Relaxed crystal structures

AgGa2S3I (Cm), relaxed in r2SCAN+rVV10:
{"group": "Cm", "cell": {"a": 12.743, "b": 3.732, "c": 7.208, "beta": 99.11}, "sites": [["Ag", "2a", 0, 0, 0], ["Ga", "2a", 0.2644, 0, 0.7021], ["Ga", "2a", 0.5109, 0, 0.4838], ["S", "2a", 0.4439, 0, 0.7589], ["S", "2a", 0.6975, 0, 0.5295], ["S", "2a", 0.953, 0, 0.3193], ["I", "2a", 0.2241, 0, 0.0371]]}

BaGa2Te4 (I422), relaxed in r2SCAN+rVV10:
{"group": "I422", "cell": {"a": 8.509, "c": 6.719}, "sites": [["Ba", "2a", 0, 0, 0], ["Ga", "4c", 0, 0.5, 0], ["Te", "8j", 0.1691, 0.6691, 0.25]]}

CsGaSnTe4 (I222), relaxed in r2SCAN+rVV10:
{"group": "I222", "cell": {"a": 9.138, "b": 9.206, "c": 6.913}, "sites": [["Cs", "2a", 0, 0, 0], ["Ga", "2d", 0, 0.5, 0], ["Sn", "2b", 0.5, 0, 0], ["Te", "8k", 0.1631, 0.6574, 0.2368]]}

CsGaSnTe4 (I222), relaxed in r2SCAN:
{"group": "I222", "cell": {"a": 9.395, "b": 9.456, "c": 6.966}, "sites": [["Cs", "2a", 0, 0, 0], ["Ga", "2d", 0, 0.5, 0], ["Sn", "2b", 0.5, 0, 0], ["Te", "8k", 0.1579, 0.6529, 0.2373]]}

Cs2GaTeI3 (Amm2), relaxed in r2SCAN+rVV10:
{"group": "Amm2", "cell": {"a": 7.875, "b": 4.342, "c": 17.787}, "sites": [["Cs", "2a", 0, 0, 0.26], ["Cs", "2b", 0.5, 0, 0.554], ["Ga", "2a", 0, 0, -0.0064], ["Te", "2a", 0, 0, 0.5788], ["I", "4c", 0.2563, 0, 0.9022], ["I", "2b", 0.5, 0, 0.2213]]}

CsGaSnTe4 (P2), relaxed in r2SCAN+rVV10:
{"group": "P2", "cell": {"a": 5.882, "b": 6.005, "c": 8.748, "beta": 109}, "sites": [["Cs", "1d", 0.5, 0.75, 0.5], ["Ga", "1a", 0, 0.0143, 0], ["Sn", "1c", 0.5, 0.5026, 0], ["Te", "2e", 0.3353, 0.2525, 0.2075], ["Te", "2e", 0.853, 0.7734, 0.2006]]}

CsGaSnTe4 (I-4), relaxed in r2SCAN+rVV10:
{"group": "I-4", "cell": {"a": 7.933, "c": 9.419}, "sites": [["Cs", "2b", 0, 0, 0.5], ["Ga", "2a", 0, 0, 0], ["Sn", "2c", 0, 0.5, 0.25], ["Te", "8g", 0.174, 0.2201, 0.1454]]}

CsGaSnTe4 (P4/nbm), relaxed in r2SCAN+rVV10:
{"group": "P4/nbm", "origin": 1, "cell": {"a": 9.225, "c": 6.928}, "sites": [["Cs", "2a", 0, 0, 0], ["Ga", "2c", 0, 0.5, 0], ["Sn", "2d", 0, 0.5, 0.5], ["Te", "8m", 0.1591, 0.6591, 0.2392]]}

CsGaSnTe4 (P4/nbm), relaxed in r2SCAN+rVV10:
{"group": "P4/nbm", "origin": 1, "cell": {"a": 9.101, "c": 6.905}, "sites": [["Cs", "2a", 0, 0, 0], ["Sn", "2c", 0, 0.5, 0], ["Ga", "2d", 0, 0.5, 0.5], ["Te", "8m", 0.1616, 0.6616, 0.2654]]}

CsGaSnTe4 (C2/c), relaxed in r2SCAN+rVV10:
{"group": "C2/c", "cell": {"a": 11.941, "b": 11.798, "c": 18.205, "beta": 106.21}, "sites": [["Cs", "8f", 0.4592, 0.2569, 0.0865], ["Sn", "8f", 0.4131, 0.1455, 0.8332], ["Ga", "8f", 0.159, 0.1014, 0.3252], ["Te", "4e", 0, 0.9645, 0.25], ["Te", "4e", 0, 0.5119, 0.25], ["Te", "8f", 0.1757, 0.4889, 0.0713], ["Te", "8f", 0.2635, 0.2092, 0.2363], ["Te", "8f", 0.3936, 0.2577, 0.5768]]}

CsGaSnTe4 (C2), relaxed in r2SCAN+rVV10:
{"group": "C2", "cell": {"a": 12.842, "b": 6.853, "c": 9.063, "beta": 134.47}, "sites": [["Cs", "2a", 0, 0, 0], ["Ga", "2b", 0, 0.4061, 0.5], ["Sn", "2b", 0, 0.9055, 0.5], ["Te", "4c", 0.1353, 0.6433, 0.8208], ["Te", "4c", 0.1816, 0.1694, 0.5409]]}

RbGaSnTe4 (I222), relaxed in r2SCAN+rVV10:
{"group": "I222", "cell": {"a": 8.818, "b": 8.9, "c": 6.891}, "sites": [["Rb", "2a", 0, 0, 0], ["Ga", "2d", 0, 0.5, 0], ["Sn", "2b", 0.5, 0, 0], ["Te", "8k", 0.1695, 0.6632, 0.2366]]}

RbGaSnTe4 (I222), no spin, relaxed in r2SCAN+rVV10:
{"group": "I222", "cell": {"a": 6.89, "b": 8.818, "c": 8.9}, "sites": [["Rb", "2a", 0, 0, 0], ["Ga", "2c", 0, 0, 0.5], ["Sn", "2d", 0, 0.5, 0], ["Te", "8k", 0.2366, 0.1695, 0.6632]]}

CsGaGeTe4 (C2), relaxed in r2SCAN+rVV10:
{"group": "C2", "cell": {"a": 12.81, "b": 6.588, "c": 9.077, "beta": 135.67}, "sites": [["Cs", "2a", 0, 0, 0], ["Ga", "2b", 0, 0.3465, 0.5], ["Ge", "2b", 0, 0.847, 0.5], ["Te", "4c", 0.1246, 0.6021, 0.8133], ["Te", "4c", 0.1889, 0.0923, 0.5655]]}

RbGaSnTe4 (P4/nbm), relaxed in r2SCAN+rVV10:
{"group": "P4/nbm", "origin": 1, "cell": {"a": 8.808, "c": 6.883}, "sites": [["Rb", "2a", 0, 0, 0], ["Sn", "2c", 0, 0.5, 0], ["Ga", "2d", 0, 0.5, 0.5], ["Te", "8m", 0.1674, 0.6674, 0.2647]]}

RbGaSnTe4 (Ama2), relaxed in r2SCAN+rVV10:
{"group": "Ama2", "cell": {"a": 12.562, "b": 6.9, "c": 12.519}, "sites": [["Rb", "4a", 0, 0, 0.995], ["Ga", "4b", 0.25, -0.003, 0.2503], ["Sn", "4b", 0.25, 0.4966, 0.2442], ["Te", "4b", 0.25, 0.764, 0.0811], ["Te", "4b", 0.25, 0.7554, 0.4136], ["Te", "8c", 0.0842, 0.2334, 0.2496]]}
